Relaxed structures from a DFT study of gaseous ZnCl(OAc); name: (acetato)chlorozinc

They can include metastable forms and fragments. An ion may have rearranged or come apart. Learned potentials proposed many of the starting structures.

The neutral form of ZnCl(OAc) (2 C, 1 Cl, 3 H, 2 O and 1 Zn atoms, singlet), relaxed in ωB97X-D3(BJ):
9
pbc="F F F"
Zn -0.081 1.998 -0.993
Cl -0.167 3.869 -1.947
O -0.954 0.707 0.287
C 0.011 -0.091 0.071
C 0.061 -1.436 0.726
O 0.924 0.272 -0.736
H 1.094 -1.708 0.94
H -0.545 -1.443 1.629
H -0.344 -2.168 0.023

The cation of ZnCl(OAc) (2 C, 1 Cl, 3 H, 2 O and 1 Zn atoms, charge +1, doublet), relaxed in ωB97X-D3(BJ):
9
pbc="F F F"
Zn 0.342 2.23 -1.319
Cl 0.279 4.082 -2.185
O -1.333 0.363 0.738
C -0.266 -0.138 0.252
C 0.063 -1.521 0.697
O 0.436 0.523 -0.548
H 1.054 -1.485 1.158
H -0.673 -1.906 1.403
H 0.098 -2.148 -0.198

The anion of ZnCl(OAc) (2 C, 1 Cl, 3 H, 2 O and 1 Zn atoms, charge -1, doublet), relaxed in ωB97X-D3(BJ):
9
pbc="F F F"
Zn 0.41 2.479 -0.4
Cl -0.653 2.938 -2.366
O -0.704 0.889 0.636
C 0.143 0.054 0.221
C -0.047 -1.417 0.552
O 1.135 0.39 -0.479
H 0.918 -1.88 0.764
H -0.727 -1.539 1.395
H -0.474 -1.913 -0.323
